Relaxed structures from a DFT study of Rh(C2H4)Cp adsorbed on Si-terminated MnP-type RhSi(011) (axes b < a < c)

They can include metastable forms and reference structures, such as a clean host or a free molecule. Learned potentials proposed many of the starting structures, and made any amorphous part.

A slab (C7H9Rh49Si48), relaxed in rev-vdW-DF2 with the first 48 atoms held:
113
Lattice="13.2151 0 0 -5.5688 11.9845 0 0 0 25" pbc="T T F"
Si 12.645 1.027 6
Si 5.431 1.414 6
Si 7.949 4.023 6
Si 0.735 4.41 6
Si 3.253 7.019 6
Si 9.255 7.406 6
Si -1.443 10.016 6
Si 4.559 10.403 6
Rh 10.353 0.718 6.726
Rh 1.421 2.201 6.726
Rh 5.657 3.714 6.726
Rh 9.94 5.197 6.726
Rh 0.961 6.71 6.726
Rh 5.244 8.194 6.726
Rh -3.735 9.707 6.726
Rh 0.548 11.19 6.726
Rh 3.475 0.243 6.992
Rh 7.711 1.756 6.992
Rh -1.221 3.239 6.992
Rh 3.015 4.752 6.992
Rh 7.298 6.235 6.992
Rh -1.681 7.748 6.992
Rh 2.602 9.231 6.992
Rh 6.838 10.744 6.992
Si 3.701 2.543 7.718
Si 9.702 2.93 7.718
Si -0.995 5.539 7.718
Si 5.006 5.926 7.718
Si 7.524 8.535 7.718
Si 0.31 8.922 7.718
Si 2.828 11.531 7.718
Si -4.386 11.918 7.718
Si 0.161 2.173 8.795
Si 6.162 2.559 8.795
Si 8.68 5.169 8.795
Si 1.466 5.556 8.795
Si 3.984 8.165 8.795
Si -3.23 8.552 8.795
Si -0.712 11.161 8.795
Si 5.289 11.548 8.795
Rh 6.848 0.35 9.521
Rh 11.084 1.863 9.521
Rh 2.152 3.346 9.521
Rh 6.388 4.859 9.521
Rh -2.544 6.343 9.521
Rh 1.692 7.856 9.521
Rh 5.975 9.339 9.521
Rh -3.004 10.852 9.521
Rh 4.228 1.397 9.719
Rh 8.441 2.921 9.718
Rh -0.473 4.391 9.746
Rh 3.745 5.917 9.734
Rh 8.047 7.385 9.729
Rh -0.955 8.918 9.733
Rh 3.354 10.395 9.744
Rh 7.557 11.904 9.719
Si 1.934 1.079 10.443
Si 9.121 0.723 10.484
Si 4.426 3.705 10.476
Si 10.453 4.064 10.501
Si -0.277 6.709 10.486
Si 5.755 7.072 10.484
Si 8.268 9.701 10.483
Si 1.043 10.08 10.48
Si 11.655 0.799 11.607
Si 4.726 9.418 11.638
Si 5.613 0.466 11.665
Si 0.914 3.482 11.658
Si 7.01 3.786 11.652
Si 9.437 6.46 11.68
Si 2.309 6.785 11.666
Si -2.447 9.818 11.74
Rh 3.3 0.181 12.21
Rh 7.727 1.57 12.217
Rh 2.421 9.16 12.246
Rh 6.795 10.54 12.221
Rh -1.379 3.142 12.285
Rh 3.009 4.57 12.262
Rh 7.137 6.162 12.26
Rh -1.7 7.579 12.268
Rh 0.698 1.168 12.43
Rh 5.02 2.645 12.49
Rh 9.227 4.139 12.485
Rh 0.314 5.652 12.508
Rh 4.535 7.16 12.506
Rh 8.821 8.643 12.488
Rh -0.176 10.171 12.501
Rh 4.154 11.595 12.466
Si 2.714 2.317 13.021
Si 5.244 4.943 13.046
Si 0.529 7.959 13.036
Si -1.994 5.319 13.057
Si 6.531 8.342 13.075
Si 1.845 11.344 13.062
Si -4.21 10.974 13.309
Si 9.818 1.987 13.446
Rh 11.755 0.612 14.066
H 0.865 1.472 15.048
C -4.484 11.273 15.175
C 0.268 0.585 15.32
C 9.491 2.133 15.445
H 7.468 1.153 15.62
H 8.186 10.406 15.585
C 8.547 1.061 15.741
H 9.241 3.172 15.683
H -3.526 11.353 15.726
C 10.838 1.582 15.8
C 3.668 11.895 16.047
C 10.648 0.198 16.089
H 11.631 2.221 16.188
H 3.231 10.914 16.229
H -0.055 0.72 16.366
H 5.81 11.519 16.546

A slab (C7H9Rh49Si48), relaxed in rev-vdW-DF2 with the first 48 atoms held:
113
Lattice="13.2151 0 0 -5.5688 11.9845 0 0 0 25" pbc="T T F"
Si 12.645 1.027 6
Si 5.431 1.414 6
Si 7.949 4.023 6
Si 0.735 4.41 6
Si 3.253 7.019 6
Si 9.255 7.406 6
Si -1.443 10.016 6
Si 4.559 10.403 6
Rh 10.353 0.718 6.726
Rh 1.421 2.201 6.726
Rh 5.657 3.714 6.726
Rh 9.94 5.197 6.726
Rh 0.961 6.71 6.726
Rh 5.244 8.194 6.726
Rh -3.735 9.707 6.726
Rh 0.548 11.19 6.726
Rh 3.475 0.243 6.992
Rh 7.711 1.756 6.992
Rh -1.221 3.239 6.992
Rh 3.015 4.752 6.992
Rh 7.298 6.235 6.992
Rh -1.681 7.748 6.992
Rh 2.602 9.231 6.992
Rh 6.838 10.744 6.992
Si 3.701 2.543 7.718
Si 9.702 2.93 7.718
Si -0.995 5.539 7.718
Si 5.006 5.926 7.718
Si 7.524 8.535 7.718
Si 0.31 8.922 7.718
Si 2.828 11.531 7.718
Si -4.386 11.918 7.718
Si 0.161 2.173 8.795
Si 6.162 2.559 8.795
Si 8.68 5.169 8.795
Si 1.466 5.556 8.795
Si 3.984 8.165 8.795
Si -3.23 8.552 8.795
Si -0.712 11.161 8.795
Si 5.289 11.548 8.795
Rh 6.848 0.35 9.521
Rh 11.084 1.863 9.521
Rh 2.152 3.346 9.521
Rh 6.388 4.859 9.521
Rh -2.544 6.343 9.521
Rh 1.692 7.856 9.521
Rh 5.975 9.339 9.521
Rh -3.004 10.852 9.521
Rh 4.223 1.396 9.732
Rh 8.441 2.923 9.731
Rh -0.473 4.389 9.732
Rh 3.744 5.922 9.732
Rh 8.044 7.385 9.744
Rh -0.951 8.915 9.731
Rh 3.35 10.384 9.731
Rh 7.576 11.916 9.742
Si 4.447 3.719 10.444
Si 9.129 0.71 10.477
Si 1.933 1.083 10.505
Si 10.446 4.08 10.482
Si -0.274 6.705 10.47
Si 5.769 7.062 10.486
Si 8.253 9.7 10.488
Si 1.059 10.067 10.481
Si 5.61 0.437 11.643
Si 2.305 6.787 11.647
Si 11.717 0.803 11.67
Si 0.934 3.446 11.666
Si 6.973 3.804 11.681
Si 9.415 6.457 11.674
Si 4.753 9.463 11.666
Si -2.391 9.79 11.668
Rh 7.708 1.578 12.249
Rh 3.029 4.576 12.203
Rh 3.3 0.167 12.276
Rh -1.38 3.171 12.267
Rh 7.118 6.147 12.314
Rh -1.689 7.572 12.258
Rh 2.447 9.157 12.263
Rh 6.845 10.58 12.277
Rh 4.986 2.59 12.401
Rh 0.726 1.192 12.537
Rh 9.222 4.162 12.5
Rh 0.312 5.632 12.48
Rh 4.53 7.162 12.469
Rh 8.834 8.635 12.507
Rh -0.157 10.152 12.505
Rh 4.147 11.634 12.501
Si 9.935 1.956 13.033
Si -1.996 5.342 13.034
Si 0.542 7.938 13.032
Si 1.846 11.332 13.035
Si 5.185 4.933 13.149
Si 6.526 8.337 13.054
Si -4.145 10.942 13.066
Si 2.719 2.357 13.177
H 1.217 4.444 14.628
H 5.422 1.003 14.678
H 2.916 6.268 14.715
Rh 3.876 3.659 14.935
H 6.938 3.205 15.05
C 5.207 1.809 15.376
C 1.937 4.476 15.452
C 2.894 5.508 15.499
C 6.021 2.976 15.591
C 4.114 1.846 16.293
H 3.344 1.087 16.401
H 1.602 3.982 16.368
H 3.324 5.821 16.454
C 5.428 3.742 16.625
C 4.233 3.057 17.043
H 5.801 4.684 17.017
H 3.558 3.389 17.829

A slab (C7H9Rh49Si48), relaxed in rev-vdW-DF2 with the first 48 atoms held:
113
Lattice="13.2151 0 0 -5.5688 11.9845 0 0 0 25" pbc="T T F"
Si 12.645 1.027 6
Si 5.431 1.414 6
Si 7.949 4.023 6
Si 0.735 4.41 6
Si 3.253 7.019 6
Si 9.255 7.406 6
Si -1.443 10.016 6
Si 4.559 10.403 6
Rh 10.353 0.718 6.726
Rh 1.421 2.201 6.726
Rh 5.657 3.714 6.726
Rh 9.94 5.197 6.726
Rh 0.961 6.71 6.726
Rh 5.244 8.194 6.726
Rh -3.735 9.707 6.726
Rh 0.548 11.19 6.726
Rh 3.475 0.243 6.992
Rh 7.711 1.756 6.992
Rh -1.221 3.239 6.992
Rh 3.015 4.752 6.992
Rh 7.298 6.235 6.992
Rh -1.681 7.748 6.992
Rh 2.602 9.231 6.992
Rh 6.838 10.744 6.992
Si 3.701 2.543 7.718
Si 9.702 2.93 7.718
Si -0.995 5.539 7.718
Si 5.006 5.926 7.718
Si 7.524 8.535 7.718
Si 0.31 8.922 7.718
Si 2.828 11.531 7.718
Si -4.386 11.918 7.718
Si 0.161 2.173 8.795
Si 6.162 2.559 8.795
Si 8.68 5.169 8.795
Si 1.466 5.556 8.795
Si 3.984 8.165 8.795
Si -3.23 8.552 8.795
Si -0.712 11.161 8.795
Si 5.289 11.548 8.795
Rh 6.848 0.35 9.521
Rh 11.084 1.863 9.521
Rh 2.152 3.346 9.521
Rh 6.388 4.859 9.521
Rh -2.544 6.343 9.521
Rh 1.692 7.856 9.521
Rh 5.975 9.339 9.521
Rh -3.004 10.852 9.521
Rh 4.223 1.395 9.731
Rh 8.449 2.928 9.742
Rh -0.472 4.392 9.732
Rh 3.745 5.919 9.731
Rh 8.046 7.386 9.732
Rh -0.952 8.918 9.732
Rh 3.348 10.381 9.744
Rh 7.568 11.911 9.731
Si -0.249 6.715 10.444
Si 9.126 0.712 10.488
Si 1.931 1.079 10.481
Si 4.433 3.706 10.477
Si 10.452 4.079 10.505
Si 5.75 7.077 10.482
Si 8.245 9.701 10.47
Si 1.073 10.058 10.486
Si 0.915 3.433 11.644
Si -2.391 9.784 11.647
Si 5.625 0.476 11.666
Si 11.698 0.802 11.668
Si 7.021 3.799 11.67
Si 9.453 6.442 11.666
Si 2.277 6.8 11.681
Si 4.72 9.453 11.674
Rh 3.011 4.575 12.249
Rh -1.668 7.572 12.204
Rh 3.32 0.169 12.264
Rh 7.718 1.592 12.277
Rh -1.395 3.163 12.276
Rh 7.139 6.167 12.267
Rh 2.422 9.144 12.313
Rh 6.831 10.569 12.258
Rh 0.29 5.587 12.401
Rh 0.716 1.164 12.505
Rh 5.02 2.646 12.501
Rh 9.245 4.188 12.537
Rh 4.526 7.158 12.501
Rh 8.832 8.628 12.48
Rh -0.166 10.158 12.469
Rh 4.138 11.632 12.507
Si 2.719 2.344 13.036
Si 5.239 4.952 13.033
Si 6.523 8.338 13.034
Si -4.154 10.934 13.032
Si 9.943 1.953 13.066
Si 0.489 7.93 13.149
Si 1.83 11.333 13.054
Si -1.977 5.354 13.177
H 9.736 7.437 14.63
H 0.709 3.989 14.689
H -1.783 9.263 14.712
Rh -0.817 6.657 14.934
H 2.241 6.184 15.036
C 0.504 4.8 15.384
C -2.758 7.471 15.453
C -1.802 8.505 15.498
C 1.326 5.965 15.584
C -0.583 4.854 16.306
H -1.359 4.101 16.425
H -3.09 6.976 16.37
H -1.372 8.82 16.452
C 0.745 6.743 16.615
C -0.452 6.071 17.045
H 1.127 7.686 16.998
H -1.121 6.414 17.832

A slab (C7H9Rh49Si48), relaxed in rev-vdW-DF2 with the first 48 atoms held:
113
Lattice="13.2151 0 0 -5.5688 11.9845 0 0 0 25" pbc="T T F"
Si 12.645 1.027 6
Si 5.431 1.414 6
Si 7.949 4.023 6
Si 0.735 4.41 6
Si 3.253 7.019 6
Si 9.255 7.406 6
Si -1.443 10.016 6
Si 4.559 10.403 6
Rh 10.353 0.718 6.726
Rh 1.421 2.201 6.726
Rh 5.657 3.714 6.726
Rh 9.94 5.197 6.726
Rh 0.961 6.71 6.726
Rh 5.244 8.194 6.726
Rh -3.735 9.707 6.726
Rh 0.548 11.19 6.726
Rh 3.475 0.243 6.992
Rh 7.711 1.756 6.992
Rh -1.221 3.239 6.992
Rh 3.015 4.752 6.992
Rh 7.298 6.235 6.992
Rh -1.681 7.748 6.992
Rh 2.602 9.231 6.992
Rh 6.838 10.744 6.992
Si 3.701 2.543 7.718
Si 9.702 2.93 7.718
Si -0.995 5.539 7.718
Si 5.006 5.926 7.718
Si 7.524 8.535 7.718
Si 0.31 8.922 7.718
Si 2.828 11.531 7.718
Si -4.386 11.918 7.718
Si 0.161 2.173 8.795
Si 6.162 2.559 8.795
Si 8.68 5.169 8.795
Si 1.466 5.556 8.795
Si 3.984 8.165 8.795
Si -3.23 8.552 8.795
Si -0.712 11.161 8.795
Si 5.289 11.548 8.795
Rh 6.848 0.35 9.521
Rh 11.084 1.863 9.521
Rh 2.152 3.346 9.521
Rh 6.388 4.859 9.521
Rh -2.544 6.343 9.521
Rh 1.692 7.856 9.521
Rh 5.975 9.339 9.521
Rh -3.004 10.852 9.521
Rh 4.223 1.391 9.723
Rh 8.434 2.915 9.726
Rh -0.462 4.387 9.708
Rh 3.744 5.92 9.733
Rh 8.052 7.387 9.731
Rh -0.953 8.909 9.719
Rh 3.35 10.383 9.736
Rh 7.577 11.915 9.744
Si 10.448 4.1 10.445
Si 9.125 0.704 10.487
Si 1.935 1.089 10.509
Si 4.411 3.708 10.475
Si -0.268 6.694 10.475
Si 5.764 7.07 10.478
Si 8.265 9.691 10.478
Si 1.054 10.064 10.481
Si 11.701 0.764 11.648
Si 0.961 3.414 11.644
Si 5.612 0.444 11.657
Si 7.002 3.78 11.671
Si 9.487 6.417 11.727
Si 2.31 6.78 11.659
Si 4.739 9.451 11.666
Si -2.379 9.774 11.666
Rh 3.299 0.168 12.236
Rh -1.387 3.125 12.154
Rh 2.994 4.569 12.244
Rh -1.673 7.559 12.23
Rh 6.848 10.55 12.249
Rh 7.716 1.567 12.259
Rh 7.145 6.14 12.258
Rh 2.438 9.141 12.263
Rh 5.001 2.612 12.442
Rh 9.239 4.143 12.438
Rh 0.691 1.173 12.521
Rh 0.319 5.625 12.514
Rh 4.547 7.155 12.489
Rh 8.856 8.621 12.496
Rh -0.154 10.148 12.501
Rh 4.155 11.631 12.517
Si 5.213 4.92 13.041
Si 6.551 8.318 13.027
Si 1.842 11.322 13.047
Si 9.962 1.966 13.054
Si 0.525 7.917 13.064
Si -4.141 10.944 13.073
Si -1.942 5.287 13.274
Si 2.798 2.259 13.408
Rh 0.69 3.551 14.144
C 2.985 2.403 15.319
H 2.814 4.586 15.297
C -1.886 5.149 15.261
H 9.336 4.097 15.498
H 4.054 2.434 15.605
C 2.231 3.689 15.555
C 10.422 4.04 15.593
C -0.51 4.64 15.629
H -2.149 6.153 15.623
H 2.517 1.533 15.804
C 11.149 2.922 15.911
C -0.663 3.262 15.97
H 10.743 1.937 16.143
H 0.224 5.322 16.064
H 0.045 2.658 16.538
H 1.799 3.806 16.561

A slab (C7H9Rh49Si48), relaxed in rev-vdW-DF2 with the first 48 atoms held:
113
Lattice="13.2151 0 0 -5.5688 11.9845 0 0 0 25" pbc="T T F"
Si 12.645 1.027 6
Si 5.431 1.414 6
Si 7.949 4.023 6
Si 0.735 4.41 6
Si 3.253 7.019 6
Si 9.255 7.406 6
Si -1.443 10.016 6
Si 4.559 10.403 6
Rh 10.353 0.718 6.726
Rh 1.421 2.201 6.726
Rh 5.657 3.714 6.726
Rh 9.94 5.197 6.726
Rh 0.961 6.71 6.726
Rh 5.244 8.194 6.726
Rh -3.735 9.707 6.726
Rh 0.548 11.19 6.726
Rh 3.475 0.243 6.992
Rh 7.711 1.756 6.992
Rh -1.221 3.239 6.992
Rh 3.015 4.752 6.992
Rh 7.298 6.235 6.992
Rh -1.681 7.748 6.992
Rh 2.602 9.231 6.992
Rh 6.838 10.744 6.992
Si 3.701 2.543 7.718
Si 9.702 2.93 7.718
Si -0.995 5.539 7.718
Si 5.006 5.926 7.718
Si 7.524 8.535 7.718
Si 0.31 8.922 7.718
Si 2.828 11.531 7.718
Si -4.386 11.918 7.718
Si 0.161 2.173 8.795
Si 6.162 2.559 8.795
Si 8.68 5.169 8.795
Si 1.466 5.556 8.795
Si 3.984 8.165 8.795
Si -3.23 8.552 8.795
Si -0.712 11.161 8.795
Si 5.289 11.548 8.795
Rh 6.848 0.35 9.521
Rh 11.084 1.863 9.521
Rh 2.152 3.346 9.521
Rh 6.388 4.859 9.521
Rh -2.544 6.343 9.521
Rh 1.692 7.856 9.521
Rh 5.975 9.339 9.521
Rh -3.004 10.852 9.521
Rh 4.229 1.393 9.723
Rh 8.439 2.921 9.732
Rh -0.469 4.39 9.728
Rh 3.743 5.91 9.723
Rh 8.045 7.385 9.729
Rh -0.954 8.917 9.73
Rh 3.35 10.381 9.732
Rh 7.561 11.907 9.714
Si 9.125 0.707 10.471
Si 1.944 1.083 10.474
Si 4.426 3.695 10.5
Si 10.45 4.077 10.471
Si -0.269 6.701 10.471
Si 5.746 7.072 10.481
Si 8.263 9.706 10.474
Si 1.045 10.068 10.478
Si 5.6 0.473 11.654
Si 11.694 0.774 11.65
Si 0.948 3.424 11.701
Si 6.967 3.764 11.663
Si 9.422 6.44 11.658
Si 2.312 6.775 11.657
Si 4.749 9.442 11.666
Si -2.432 9.82 11.709
Rh 3.307 0.146 12.235
Rh 7.719 1.569 12.249
Rh -1.383 3.157 12.241
Rh 2.996 4.569 12.246
Rh -1.692 7.574 12.239
Rh 2.437 9.147 12.247
Rh 6.852 10.548 12.217
Rh 7.115 6.138 12.252
Rh 0.691 1.139 12.408
Rh 8.836 8.61 12.45
Rh 4.982 2.619 12.535
Rh 9.223 4.151 12.483
Rh 0.312 5.628 12.486
Rh 4.536 7.163 12.503
Rh -0.166 10.161 12.511
Rh 4.149 11.62 12.494
Si 9.943 1.946 13.033
Si 5.202 4.935 13.047
Si -1.991 5.337 13.019
Si 0.532 7.939 13.024
Si 1.844 11.318 12.99
Si 6.55 8.339 13.058
Si 2.648 2.357 13.279
Si -4.15 10.933 13.292
H 6.799 2.044 14.834
Rh 3.77 1.175 14.867
H 1.043 1.109 15.196
C -3.936 11.002 15.17
C 5.986 1.727 15.483
H -3.097 10.347 15.46
C 1.868 0.474 15.557
H -4.85 10.602 15.654
H 0.76 11.497 15.684
H 4.923 3.656 15.948
C 5.756 0.398 15.953
C 5.003 2.579 16.081
H 1.902 0.593 16.65
C 4.645 0.417 16.832
C 4.173 1.777 16.922
H -1.339 11.544 17.356
H 3.366 2.14 17.552
